Relaxed point defects in CaGaSnN3 (Cc)

Each is one defect in a periodic cell, named by the atoms that it adds and removes. Nearby atoms may have rearranged, and its site needn't be the most stable one. Unless it was free, the lattice is the bulk crystal's, which may come from another functional.

N in place of one Sn atom (Ca12Ga12N37Sn11, charge -2, atomic moments summing to 0.7 μB), loosely relaxed in r2SCAN:
72
Lattice="10.5965 0 0.0447 0.011 0 -10.8113 5.3038 9.141 -5.3833" pbc="T T T"
N 7.394 8.423 -14.111
N 13.873 8.178 -13.921
N 10.67 7.751 -13.781
Ca 5.426 7.239 -13.47
Ga 12.39 7.036 -13.302
Sn 8.778 7.135 -13.219
Ca 10.619 4.24 -13.07
N 12.65 6.892 -11.374
N 8.47 0.908 -11.273
N 7.357 3.719 -11.304
N 3.595 4.078 -11.26
N 8.539 7.284 -11.23
N 5.278 1.181 -11.023
N 5.381 7.452 -11.027
N 11.088 4.029 -10.847
Ca 10.636 1.878 -10.736
Sn 3.479 2.096 -10.656
Ga 6.967 1.916 -10.552
N 8.293 4.493 -10.616
Ga 12.579 5.096 -10.604
Ca 5.599 5.162 -10.646
Ca 10.641 7.94 -10.647
Sn 14.093 8.106 -10.594
Ga 7.09 8.336 -10.642
N 8.274 4.558 -9.324
N 12.717 5.388 -8.665
N 7.313 8.461 -8.705
N 7.115 1.985 -8.622
N 3.208 2.207 -8.587
Ca 10.596 4.227 -8.5
N 13.861 8.263 -8.523
N 10.585 1.79 -8.293
N 5.394 4.876 -8.214
N 10.682 7.9 -8.192
Sn 8.758 7.066 -8.115
Ca 5.156 0.904 -8.021
Ga 6.975 3.799 -7.984
Ca 5.394 7.272 -8.016
Ga 1.741 1.046 -7.935
Sn 8.751 1 -7.888
Sn 3.491 4.146 -7.904
Ga 12.413 7.09 -7.851
N 7.402 3.805 -6.076
N 1.914 1.005 -5.999
N 8.429 6.982 -5.968
N 12.634 6.906 -5.929
N 8.518 0.926 -5.822
N 3.308 4.039 -5.832
N 10.682 4.447 -5.799
N 5.337 1.233 -5.572
N 5.371 7.445 -5.588
Ca 10.57 2.141 -5.365
Ca 5.454 5.072 -5.42
Ca 10.562 7.964 -5.437
Sn 8.826 5.077 -5.253
Sn 3.481 2.057 -5.222
Ga 7.052 2.077 -5.213
Ga 12.372 5.139 -5.169
Sn 14.073 8.108 -5.174
Ga 7.123 8.23 -5.221
N 7.274 2.265 -3.27
N 3.253 2.199 -3.156
N 8.543 5.184 -3.177
N 12.6 5.25 -3.226
N 5.454 4.887 -2.957
N 10.632 1.882 -2.857
Ca 5.301 1.081 -2.644
Ga 1.773 1.059 -2.521
Sn 8.776 1.088 -2.521
Ga 7.131 4.036 -2.503
Sn 3.578 4.16 -2.529
N 2.04 0.85 -0.61

N in place of one Sn atom (Ca12Ga12N37Sn11, charge -4, atomic moments summing to 0.7 μB), loosely relaxed in r2SCAN:
72
Lattice="10.5965 0 0.0447 0.011 0 -10.8113 5.3038 9.141 -5.3833" pbc="T T T"
N 7.3 8.407 -14.092
N 13.818 8.17 -13.895
N 10.61 7.836 -13.682
Ga 12.324 7.037 -13.267
Sn 8.717 7.1 -13.275
Ca 5.357 7.226 -13.321
Ca 10.634 4.072 -13.007
N 8.848 3.305 -11.743
N 7.563 3.56 -11.593
N 12.556 6.929 -11.33
N 8.339 7.052 -11.281
N 8.253 0.765 -11.227
N 3.92 4.247 -11.249
N 5.103 1.238 -10.869
N 11.692 3.683 -10.87
N 5.336 7.487 -10.9
Ca 10.481 1.825 -10.728
Sn 3.222 2.322 -10.673
Ca 10.489 7.962 -10.7
Ga 6.852 1.988 -10.57
Ga 12.817 5.148 -10.594
Ga 7.079 8.355 -10.63
Sn 14.019 8.149 -10.548
Ca 6.634 5.367 -10.444
N 12.749 5.442 -8.655
N 7.36 8.413 -8.703
N 7.16 2.205 -8.643
N 3.143 2.27 -8.567
N 8.46 5.125 -8.649
Ca 10.669 4.171 -8.527
N 13.739 8.356 -8.497
N 10.551 1.755 -8.265
N 10.597 7.861 -8.231
Ca 5.151 1.058 -8.147
N 5.449 4.956 -8.117
Ca 5.287 7.356 -8.125
Sn 8.719 7.025 -7.981
Sn 8.676 1.028 -7.929
Ga 1.727 1.055 -7.935
Sn 3.553 4.202 -7.915
Ga 7.137 3.993 -7.843
Ga 12.354 7.126 -7.838
N 1.95 0.985 -5.996
N 8.45 0.93 -5.869
N 7.339 3.793 -5.929
N 12.528 6.874 -5.905
N 8.431 6.979 -5.887
N 3.291 4.064 -5.838
N 10.682 4.357 -5.81
N 5.273 1.218 -5.662
N 5.319 7.513 -5.69
Ca 5.435 5.154 -5.508
Ca 10.535 2.056 -5.396
Sn 8.84 5.03 -5.26
Ca 10.522 8.036 -5.335
Ga 6.976 2.037 -5.204
Sn 3.48 2.102 -5.208
Ga 12.334 5.103 -5.155
Sn 14.01 8.038 -5.158
Ga 7.068 8.234 -5.212
N 7.14 2.227 -3.292
N 5.403 4.975 -3.158
N 8.559 5.167 -3.218
N 12.567 5.266 -3.206
N 3.237 2.237 -3.136
N 10.622 1.735 -2.979
Ga 7.024 4.066 -2.651
Ga 1.763 1.023 -2.519
Ca 5.231 1.066 -2.495
Sn 3.614 4.228 -2.5
Sn 8.701 1.208 -2.421
N 2.008 0.812 -0.626

Ca in place of one N atom (Ca13Ga12N35Sn12, charge +1), loosely relaxed in r2SCAN:
72
Lattice="10.5965 0 0.0447 0.011 0 -10.8113 5.3038 9.141 -5.3833" pbc="T T T"
N 7.362 8.42 -14.093
N 13.886 8.218 -13.94
N 10.711 7.717 -13.834
N 5.415 4.847 -13.607
Sn 8.808 7.115 -13.398
Ca 5.417 7.237 -13.443
Ga 12.431 7.046 -13.306
N 10.924 4.3 -11.446
N 12.645 6.976 -11.372
N 7.411 3.879 -11.285
N 3.332 4.017 -11.307
N 8.67 7.059 -11.343
N 8.526 0.94 -11.229
N 5.453 7.349 -10.992
N 5.317 1.264 -10.896
Ca 5.392 5.016 -10.914
Ca 10.64 2.061 -10.771
Ca 10.713 8.207 -10.753
Sn 3.426 2.068 -10.673
Sn 9.181 5.077 -10.718
Ga 12.436 5.169 -10.714
Ga 7.06 2.089 -10.58
Sn 14.176 8.084 -10.584
Ga 7.196 8.159 -10.609
N 12.551 5.377 -8.76
N 7.413 8.331 -8.689
N 7.144 2.124 -8.575
N 3.136 2.199 -8.618
Ca 7.582 4.427 -8.534
N 13.942 8.213 -8.526
Ca 5.114 0.803 -8.425
N 10.744 8.06 -8.266
N 10.598 1.875 -8.229
N 5.332 4.632 -8.15
Sn 3.351 4.157 -7.991
Ca 10.686 4.247 -7.968
Ca 5.432 7.183 -8.016
Ga 1.736 1.009 -7.934
Sn 8.748 1.024 -7.893
Sn 8.914 7.064 -7.933
Ga 12.418 7.148 -7.942
Ga 6.021 3.034 -7.171
N 2.053 0.803 -6.017
N 5.428 1.609 -5.969
N 7.326 3.826 -5.969
N 12.706 6.895 -6.028
N 3.216 4.007 -5.924
N 8.563 0.902 -5.819
N 8.584 7.154 -5.772
N 10.657 4.362 -5.554
N 5.408 7.393 -5.588
Ca 10.726 8.002 -5.458
Ca 10.669 1.96 -5.388
Sn 3.468 2.064 -5.297
Sn 8.766 5.156 -5.285
Ca 5.327 5.1 -5.208
Ga 12.405 5.185 -5.208
Sn 14.123 8.113 -5.192
Ga 7.11 8.259 -5.205
Ga 7.248 2.088 -5.064
N 12.72 5.328 -3.316
N 3.279 2.131 -3.234
N 7.305 2.212 -3.184
N 8.477 5.168 -3.22
N 10.676 1.759 -2.963
Ca 10.675 4.154 -2.89
Ga 1.794 0.955 -2.577
Sn 3.509 4.095 -2.56
Sn 8.838 1.029 -2.488
Ca 5.323 1.177 -2.463
Ga 7.128 4.014 -2.427
N 1.969 0.869 -0.638

Ca in place of one N atom (Ca13Ga12N35Sn12, charge +3), loosely relaxed in r2SCAN:
72
Lattice="10.5965 0 0.0447 0.011 0 -10.8113 5.3038 9.141 -5.3833" pbc="T T T"
N 7.376 8.23 -14.137
N 13.81 8.2 -13.976
N 10.656 7.883 -13.66
Ca 5.337 7.1 -13.557
Sn 8.836 7.051 -13.283
Ga 12.374 7.069 -13.288
N 7.376 3.777 -11.391
N 12.574 6.881 -11.364
N 3.239 3.966 -11.297
Ca 10.539 1.713 -11.172
N 8.569 6.943 -11.217
N 5.368 7.27 -11.135
N 5.297 1.322 -10.851
N 10.719 4.117 -10.947
Ca 5.39 4.928 -10.807
Ca 10.651 8.088 -10.762
Sn 3.391 2.009 -10.676
Ga 7.037 8.079 -10.684
Sn 14.125 8.059 -10.743
Ga 7.094 2.052 -10.588
Sn 8.848 4.956 -10.607
Ga 12.393 5.129 -10.644
N 7.184 8.338 -8.765
N 7.413 2.213 -8.687
N 2.793 2.264 -8.678
Ca 11.103 3.393 -8.725
N 13.918 8.202 -8.671
N 12.528 5.286 -8.648
N 8.683 5.138 -8.526
N 5.39 4.736 -8.342
N 10.641 7.865 -8.247
Ca 5.403 1.137 -8.123
Ca 5.313 7.108 -8.056
Sn 8.962 1.025 -7.985
Sn 8.66 7.215 -8.04
Ga 12.502 7.18 -8.021
Ga 1.997 0.729 -7.872
Ga 7.17 3.966 -7.914
Sn 3.491 4.131 -7.934
Ca 10.673 5.621 -7.14
N 2 0.746 -6.004
N 7.294 3.797 -5.994
N 12.528 6.8 -6.035
N 8.55 0.892 -5.911
N 3.226 3.921 -5.888
N 8.604 6.906 -5.932
N 5.334 1.263 -5.723
N 5.342 7.31 -5.61
N 10.66 4.199 -5.385
Ca 5.348 4.925 -5.353
Ga 7.057 2.021 -5.279
Ga 7.109 8.077 -5.258
Ca 10.622 1.878 -5.195
Sn 3.501 1.971 -5.248
Sn 14.021 8.008 -5.217
Ca 10.622 8.143 -5.241
Sn 8.708 4.939 -5.128
Ga 12.441 5.05 -5.085
N 7.245 2.206 -3.346
N 3.198 2.103 -3.199
N 12.649 5.299 -3.22
N 8.528 5.109 -3.099
N 5.377 4.753 -2.907
N 10.602 1.744 -2.764
Ca 10.675 4.121 -2.653
Ga 1.77 0.937 -2.573
Sn 8.684 0.996 -2.613
Ca 5.313 1.102 -2.547
Ga 7.072 3.942 -2.487
Sn 3.505 4.067 -2.538
N 2.029 0.697 -0.654
N 8.358 0.775 -0.568

Ca in place of one N atom (Ca13Ga12N35Sn12, charge +5), relaxed in r2SCAN:
72
Lattice="10.5965 0 0.0447 0.011 0 -10.8113 5.3038 9.141 -5.3833" pbc="T T T"
N 7.455 8.458 -14.094
N 13.78 8.193 -13.962
N 12.5 5.203 -13.819
N 5.468 4.935 -13.559
N 10.638 7.818 -13.619
Ca 5.394 7.383 -13.448
Sn 8.757 7.087 -13.319
Ga 12.356 7.1 -13.293
Ga 12.21 5.037 -11.561
N 7.49 3.741 -11.48
N 3.311 4.115 -11.316
N 12.529 6.885 -11.29
N 8.508 6.977 -11.258
N 10.694 4.166 -10.999
Ca 5.608 5.024 -11.04
N 5.321 7.361 -10.97
Ca 10.605 8.201 -10.865
N 5.242 1.297 -10.811
Ca 10.469 1.826 -10.727
Sn 8.867 5.023 -10.656
Ga 7.05 2.075 -10.621
Sn 3.378 2.152 -10.596
Sn 14.047 8.101 -10.648
Ga 7.058 8.16 -10.583
Ca 3.182 5.305 -9.283
N 7.282 2.268 -8.718
N 7.374 8.378 -8.688
N 8.663 5.149 -8.588
N 2.914 2.572 -8.549
N 13.833 8.016 -8.547
Ca 5.338 0.941 -8.351
N 10.636 7.966 -8.387
N 5.321 4.809 -8.346
N 10.577 1.681 -8.22
Ga 7.17 4.05 -7.973
Ca 10.729 3.961 -8.039
Sn 8.801 7.133 -7.963
Ca 5.463 7.244 -7.958
Ga 1.777 1.035 -7.9
Sn 8.678 1.021 -7.932
Ga 12.242 7.474 -7.675
Sn 4.291 3.415 -7.237
N 5.155 1.727 -6.061
N 1.972 0.784 -5.981
N 7.311 3.9 -6.05
N 8.314 0.862 -5.892
N 12.547 6.813 -5.934
N 8.517 7.034 -5.911
N 10.678 4.212 -5.566
N 3.334 3.995 -5.481
N 5.383 7.452 -5.538
Ca 10.513 1.827 -5.41
Ga 6.98 2.16 -5.305
Sn 8.819 5.062 -5.318
Ca 10.55 8.009 -5.212
Sn 14.062 8.047 -5.197
Ga 7.124 8.258 -5.178
Ga 12.33 5.062 -5.097
Ca 5.544 5.181 -5.102
Sn 3.321 1.918 -5.009
N 7.192 2.171 -3.372
N 8.488 5.175 -3.266
N 10.585 1.605 -2.954
N 3.251 2.09 -2.993
Ca 10.461 3.928 -2.82
Sn 8.696 0.964 -2.593
Ga 7.146 3.952 -2.569
Sn 3.611 4.107 -2.641
Ga 1.726 0.942 -2.442
Ca 5.305 1.135 -2.366
N 8.303 0.777 -0.567
N 1.935 0.898 -0.526

Ca in place of one N atom (Ca13Ga12N35Sn12, charge -1), loosely relaxed in r2SCAN:
72
Lattice="10.5965 0 0.0447 0.011 0 -10.8113 5.3038 9.141 -5.3833" pbc="T T T"
N 7.352 8.423 -14.065
N 13.895 8.159 -13.879
N 10.699 7.878 -13.741
Ca 5.442 7.146 -13.507
Ga 12.368 7.049 -13.272
Sn 8.823 7.16 -13.338
N 10.925 4.181 -11.463
N 7.386 3.905 -11.355
N 3.204 3.911 -11.327
N 12.629 6.885 -11.347
N 8.531 7.033 -11.31
N 8.519 0.896 -11.228
Ca 5.221 4.83 -11.068
N 5.354 1.39 -11.018
N 5.456 7.289 -11.023
Ca 10.665 1.945 -10.799
Ga 7.142 8.329 -10.709
Sn 3.456 1.987 -10.642
Ga 7.087 2.137 -10.558
Sn 9.22 4.851 -10.626
Ga 12.39 5.093 -10.647
Ca 10.63 8 -10.572
Sn 14.156 8.036 -10.611
Ca 7.084 5.979 -9.544
N 12.474 5.301 -8.691
N 7.343 8.281 -8.717
N 7.199 2.084 -8.619
N 3.198 2.196 -8.594
N 13.882 8.186 -8.555
N 10.607 1.835 -8.3
N 5.382 4.884 -8.321
N 10.816 8.161 -8.065
Ga 1.739 1.044 -7.964
Ca 5.251 1.047 -7.999
Sn 3.468 4.182 -8.01
Sn 8.766 1.004 -7.914
Ca 10.482 4.201 -7.939
Sn 9.031 7.099 -7.874
Ga 12.4 7.098 -7.893
Ga 7.246 3.902 -7.826
Ca 5.287 7.31 -7.816
N 1.961 0.92 -6.039
N 12.684 6.88 -5.977
N 7.245 3.78 -5.861
N 3.228 3.996 -5.932
N 8.526 0.859 -5.843
N 8.622 7.126 -5.754
N 5.328 1.216 -5.55
N 10.62 4.318 -5.528
N 5.394 7.34 -5.461
Ca 10.737 8.165 -5.395
Sn 3.48 2.045 -5.282
Ca 10.573 1.961 -5.349
Ca 5.321 4.963 -5.312
Sn 8.715 5.109 -5.274
Ga 7.066 2.013 -5.153
Ga 12.366 5.145 -5.222
Ga 7.132 8.204 -5.165
Sn 14.093 8.083 -5.12
N 12.597 5.323 -3.31
N 3.14 2.133 -3.241
N 7.341 2.242 -3.245
N 8.455 5.224 -3.209
N 10.626 1.683 -2.922
Ca 10.591 4.094 -2.888
N 5.313 4.748 -2.822
Ga 1.761 0.906 -2.571
Ca 5.301 1.265 -2.623
Sn 3.375 4.067 -2.579
Sn 8.753 1 -2.495
Ga 7.122 4.01 -2.474
N 2 0.788 -0.632

Ca in place of one N atom (Ca13Ga12N35Sn12, charge +2, atomic moments summing to 0.6 μB), loosely relaxed in r2SCAN:
72
Lattice="10.5965 0 0.0447 0.011 0 -10.8113 5.3038 9.141 -5.3833" pbc="T T T"
N 7.425 8.225 -14.132
N 13.797 8.25 -13.958
N 10.662 7.843 -13.658
Ca 5.342 7.175 -13.56
Sn 8.837 7.024 -13.278
Ga 12.388 7.073 -13.286
N 7.355 3.774 -11.381
N 12.585 6.873 -11.359
N 3.277 3.978 -11.292
N 8.568 6.902 -11.209
Ca 10.531 1.674 -11.147
N 5.372 7.318 -11.134
N 5.288 1.269 -10.97
N 10.746 4.084 -10.947
Ca 5.41 4.99 -10.784
Ca 10.642 8.05 -10.757
Sn 14.117 8.089 -10.758
Sn 3.427 2.011 -10.676
Ga 7.065 8.094 -10.689
Ga 7.025 2.044 -10.589
Sn 8.866 4.91 -10.599
Ga 12.409 5.116 -10.64
N 7.215 8.349 -8.766
N 7.195 2.215 -8.674
Ca 11.2 3.269 -8.72
N 13.883 8.218 -8.681
N 2.995 2.235 -8.641
N 12.542 5.257 -8.645
N 8.677 5.099 -8.523
N 5.409 4.88 -8.306
N 10.633 7.806 -8.258
Ca 5.275 1.075 -8.084
Sn 8.871 1.145 -8.029
Ca 5.303 7.208 -8.029
Sn 8.648 7.173 -8.039
Ga 12.498 7.155 -8.021
Ga 1.852 0.776 -7.923
Ga 7.122 3.98 -7.916
Sn 3.548 4.141 -7.943
Ca 10.676 5.546 -7.179
N 2.033 0.739 -6.018
N 7.277 3.803 -5.99
N 12.528 6.798 -6.035
N 8.539 0.916 -5.926
N 3.26 3.937 -5.89
N 8.589 6.884 -5.934
N 5.334 1.226 -5.671
N 5.334 7.372 -5.589
N 10.679 4.187 -5.368
Ca 5.358 4.986 -5.363
Sn 3.496 1.973 -5.261
Ga 7.046 2.024 -5.279
Ca 10.637 1.851 -5.23
Sn 13.999 8.029 -5.194
Ga 7.128 8.093 -5.234
Ca 10.605 8.111 -5.25
Sn 8.717 4.919 -5.123
Ga 12.461 5.049 -5.087
N 7.228 2.211 -3.341
N 3.196 2.13 -3.205
N 12.673 5.306 -3.221
N 8.558 5.069 -3.089
N 5.399 4.808 -2.913
N 10.599 1.716 -2.766
Ca 10.709 4.095 -2.657
Ga 1.788 0.947 -2.565
Sn 8.665 1.009 -2.602
Ca 5.295 1.058 -2.611
Ga 7.069 3.947 -2.481
Sn 3.54 4.083 -2.535
N 2.043 0.71 -0.649
N 8.336 0.789 -0.557

Ca in place of one N atom (Ca13Ga12N35Sn12, charge +4, atomic moments summing to 0.6 μB), loosely relaxed in r2SCAN:
72
Lattice="10.5965 0 0.0447 0.011 0 -10.8113 5.3038 9.141 -5.3833" pbc="T T T"
N 7.391 8.234 -14.139
N 13.817 8.181 -13.981
N 10.665 7.9 -13.656
Ca 5.356 7.09 -13.564
Sn 8.854 7.037 -13.286
Ga 12.361 7.049 -13.277
N 7.376 3.785 -11.397
N 12.569 6.879 -11.356
N 3.238 3.975 -11.298
Ca 10.546 1.715 -11.195
N 8.573 6.944 -11.223
N 5.376 7.276 -11.148
N 10.717 4.105 -10.936
N 5.298 1.324 -10.841
Ca 5.391 4.931 -10.809
Ca 10.648 8.098 -10.76
Sn 3.391 2.019 -10.693
Sn 14.132 8.026 -10.722
Ga 7.044 8.076 -10.687
Ga 7.087 2.058 -10.632
Sn 8.852 4.958 -10.61
Ga 12.387 5.121 -10.641
N 7.189 8.339 -8.773
N 2.797 2.268 -8.689
N 7.409 2.257 -8.72
Ca 11.08 3.389 -8.711
N 13.924 8.193 -8.659
N 12.513 5.276 -8.647
N 8.687 5.138 -8.528
N 5.385 4.737 -8.348
N 10.644 7.868 -8.247
Ca 5.368 1.163 -8.144
Ca 5.327 7.109 -8.043
Sn 8.666 7.22 -8.045
Ga 12.496 7.175 -8.024
Ga 2.149 0.706 -7.856
Sn 8.778 0.977 -7.943
Ga 7.164 4.011 -7.907
Sn 3.484 4.14 -7.931
Ca 10.67 5.626 -7.131
N 2.001 0.753 -6.01
N 7.298 3.795 -5.998
N 12.529 6.799 -6.036
N 8.538 0.879 -5.888
N 3.226 3.926 -5.888
N 8.606 6.903 -5.937
N 5.331 1.276 -5.744
N 5.351 7.31 -5.597
N 10.66 4.193 -5.385
Ga 7.033 2.041 -5.257
Ca 5.347 4.927 -5.35
Ga 7.12 8.079 -5.265
Ca 10.628 1.878 -5.17
Sn 3.504 1.985 -5.238
Sn 14.029 7.999 -5.236
Ca 10.62 8.143 -5.246
Sn 8.711 4.938 -5.129
Ga 12.439 5.049 -5.086
N 7.242 2.2 -3.336
N 3.197 2.108 -3.195
N 12.647 5.301 -3.221
N 8.532 5.104 -3.102
N 5.379 4.75 -2.913
N 10.603 1.734 -2.764
Ca 10.677 4.112 -2.654
Ga 1.776 0.933 -2.576
Sn 8.684 0.991 -2.609
Ca 5.306 1.098 -2.541
Ga 7.072 3.945 -2.49
Sn 3.508 4.072 -2.537
N 2.034 0.698 -0.657
N 8.366 0.775 -0.559

Ca in place of one Ga atom (Ca13Ga11N36Sn12, charge -1), loosely relaxed in r2SCAN:
72
Lattice="10.5965 0 0.0447 0.011 0 -10.8113 5.3038 9.141 -5.3833" pbc="T T T"
N 7.309 8.328 -14.106
N 13.843 8.291 -13.973
N 10.629 7.824 -13.757
Ca 5.326 7.199 -13.462
Sn 8.771 7.114 -13.335
Ga 12.388 7.13 -13.307
N 3.557 3.818 -11.377
N 7.138 3.826 -11.41
N 12.558 7.236 -11.42
N 8.552 0.962 -11.29
N 8.479 6.961 -11.282
N 10.413 4.113 -11.12
N 5.336 7.42 -11.009
N 5.435 1.093 -10.947
Sn 3.592 1.928 -10.668
Ca 10.673 1.892 -10.719
Sn 8.677 4.965 -10.678
Ca 5.353 5.07 -10.668
Ca 12.388 5.105 -10.736
Ca 10.57 8.075 -10.712
Ga 7.072 2.064 -10.625
Ga 7.08 8.173 -10.627
Sn 14.077 8.23 -10.606
N 7.327 2.268 -8.699
N 7.327 8.335 -8.706
N 3.286 2.109 -8.601
N 8.484 5.166 -8.601
N 12.568 5.259 -8.487
N 13.799 8.261 -8.532
N 10.71 1.801 -8.256
N 5.342 4.868 -8.225
N 10.653 7.838 -8.248
Ca 5.391 1.028 -8.11
Ca 5.321 7.244 -8.076
Ga 1.829 0.956 -7.95
Ca 10.597 4.155 -8.007
Sn 8.816 1.098 -7.916
Ga 7.057 4.015 -7.908
Sn 3.47 4.073 -7.911
Sn 8.766 7.108 -7.943
Ga 12.389 7.037 -7.845
N 2.086 0.771 -6.032
N 7.297 3.862 -5.989
N 12.643 6.899 -5.908
N 8.479 6.975 -5.886
N 8.62 1.063 -5.847
N 3.231 3.937 -5.834
N 5.411 1.255 -5.66
N 5.352 7.43 -5.653
N 10.663 4.345 -5.534
Ca 5.336 5.065 -5.452
Ca 10.745 1.98 -5.365
Sn 3.547 1.975 -5.257
Ca 10.616 7.931 -5.347
Ga 7.089 2.107 -5.214
Sn 8.761 5.035 -5.209
Ga 7.078 8.177 -5.221
Sn 14.082 8.151 -5.212
Ga 12.4 5.136 -5.132
N 7.3 2.255 -3.284
N 3.294 2.079 -3.204
N 8.498 5.158 -3.157
N 12.631 5.295 -3.177
N 5.38 4.882 -3.057
N 10.699 1.742 -2.941
Ca 10.607 4.107 -2.676
Ca 5.392 1.037 -2.591
Sn 3.574 4.056 -2.597
Ga 1.82 0.955 -2.541
Sn 8.805 1.084 -2.535
Ga 7.019 4.022 -2.53
N 2.064 0.783 -0.62

Ca in place of one Sn atom (Ca13Ga12N36Sn11, charge -2), relaxed in r2SCAN:
72
Lattice="10.5965 0 0.0447 0.011 0 -10.8113 5.3038 9.141 -5.3833" pbc="T T T"
N 7.336 8.388 -14.097
N 13.846 8.216 -13.962
N 10.689 7.823 -13.727
Ca 5.381 7.206 -13.469
Ga 12.399 7.038 -13.301
Sn 8.789 7.15 -13.301
N 7.078 3.73 -11.465
N 12.661 6.864 -11.384
N 8.486 0.903 -11.284
N 3.409 3.976 -11.299
N 8.558 7.205 -11.283
N 10.852 4.182 -11.032
N 5.388 7.419 -11.02
N 5.306 1.112 -10.917
Ca 10.626 1.944 -10.741
Sn 3.492 2.008 -10.659
Ca 8.77 4.999 -10.685
Ca 5.404 5.059 -10.702
Ca 10.666 8.013 -10.723
Ga 6.996 2.056 -10.641
Ga 12.45 5.062 -10.638
Sn 14.094 8.098 -10.624
Ga 7.115 8.258 -10.635
N 7.267 2.242 -8.695
N 12.68 5.315 -8.697
N 7.341 8.377 -8.69
N 3.218 2.158 -8.594
N 13.833 8.233 -8.558
N 8.596 5.145 -8.387
N 10.63 1.78 -8.284
N 5.395 4.872 -8.245
N 10.675 7.865 -8.248
Ca 5.314 1.034 -8.116
Ca 10.687 4.156 -8.109
Ca 5.37 7.238 -8.08
Ga 1.764 0.999 -7.922
Sn 8.752 1.05 -7.95
Ga 7.124 4.021 -7.889
Sn 3.519 4.11 -7.949
Sn 8.781 7.107 -7.928
Ga 12.401 7.05 -7.901
N 1.939 0.917 -5.988
N 12.654 6.864 -5.978
N 8.489 0.906 -5.889
N 7.294 3.816 -5.95
N 3.253 3.977 -5.887
N 8.505 7.031 -5.841
N 5.329 1.231 -5.657
N 10.661 4.345 -5.602
N 5.375 7.417 -5.639
Ca 10.57 2.004 -5.354
Ca 5.358 5.052 -5.428
Ca 10.644 7.944 -5.336
Sn 3.487 2.014 -5.249
Ga 7.031 2.053 -5.224
Sn 8.767 5.052 -5.234
Ga 12.389 5.114 -5.185
Sn 14.086 8.099 -5.214
Ga 7.092 8.216 -5.205
N 7.261 2.205 -3.313
N 12.626 5.279 -3.264
N 3.248 2.144 -3.177
N 8.511 5.166 -3.146
N 5.361 4.884 -3.039
N 10.638 1.771 -2.915
Ca 5.324 1.059 -2.577
Sn 3.539 4.115 -2.559
Ca 10.657 4.142 -2.584
Ga 1.774 0.99 -2.535
Sn 8.756 1.058 -2.53
Ga 7.017 3.984 -2.52
N 1.996 0.832 -0.611

Ca in place of one Sn atom (Ca13Ga12N36Sn11, charge -1, atomic moments summing to 0.7 μB), loosely relaxed in r2SCAN:
72
Lattice="10.5965 0 0.0447 0.011 0 -10.8113 5.3038 9.141 -5.3833" pbc="T T T"
N 7.336 8.383 -14.104
N 13.836 8.227 -13.955
N 10.678 7.82 -13.726
Ca 5.371 7.21 -13.479
Ga 12.39 7.054 -13.301
Sn 8.782 7.154 -13.293
N 7.057 3.743 -11.454
N 12.635 6.905 -11.374
N 8.487 0.92 -11.272
N 3.34 3.962 -11.312
N 8.562 7.154 -11.27
N 10.957 4.176 -11.081
N 5.377 7.416 -11.025
N 5.31 1.107 -10.926
Ca 10.627 1.851 -10.73
Sn 3.502 1.985 -10.651
Ca 8.796 4.935 -10.746
Ca 5.39 5.06 -10.703
Ca 10.64 8.058 -10.715
Ga 6.985 2.06 -10.636
Ga 12.533 5.151 -10.593
Sn 14.097 8.122 -10.62
Ga 7.12 8.229 -10.637
N 7.267 2.245 -8.7
N 12.661 5.32 -8.671
N 7.345 8.364 -8.693
N 3.217 2.16 -8.593
N 13.828 8.246 -8.556
N 8.635 5.111 -8.444
N 10.634 1.789 -8.292
N 10.666 7.87 -8.251
N 5.396 4.885 -8.249
Ca 5.319 1.034 -8.105
Ca 5.363 7.253 -8.07
Ca 10.701 4.144 -7.977
Sn 8.784 7.079 -7.954
Ga 1.768 0.992 -7.923
Sn 8.75 1.059 -7.947
Ga 7.134 4.03 -7.91
Sn 3.527 4.108 -7.947
Ga 12.392 7.076 -7.894
N 1.952 0.89 -5.994
N 7.294 3.826 -5.965
N 12.64 6.874 -5.976
N 8.489 0.921 -5.889
N 3.24 3.977 -5.891
N 8.49 7.006 -5.863
N 5.331 1.249 -5.653
N 5.36 7.432 -5.63
N 10.66 4.325 -5.514
Ca 5.354 5.061 -5.439
Sn 3.484 2.013 -5.253
Ca 10.581 1.96 -5.339
Ca 10.621 7.944 -5.345
Ga 7.031 2.069 -5.228
Sn 8.75 5.047 -5.215
Ga 12.4 5.131 -5.18
Sn 14.068 8.106 -5.207
Ga 7.093 8.198 -5.21
N 7.267 2.223 -3.317
N 12.638 5.296 -3.259
N 3.239 2.145 -3.183
N 8.51 5.158 -3.118
N 5.358 4.889 -3.048
N 10.643 1.778 -2.874
Ca 10.668 4.139 -2.751
Ca 5.329 1.071 -2.583
Sn 3.543 4.114 -2.58
Ga 1.786 0.975 -2.535
Sn 8.747 1.07 -2.522
Ga 7 3.989 -2.516
N 2.002 0.822 -0.609
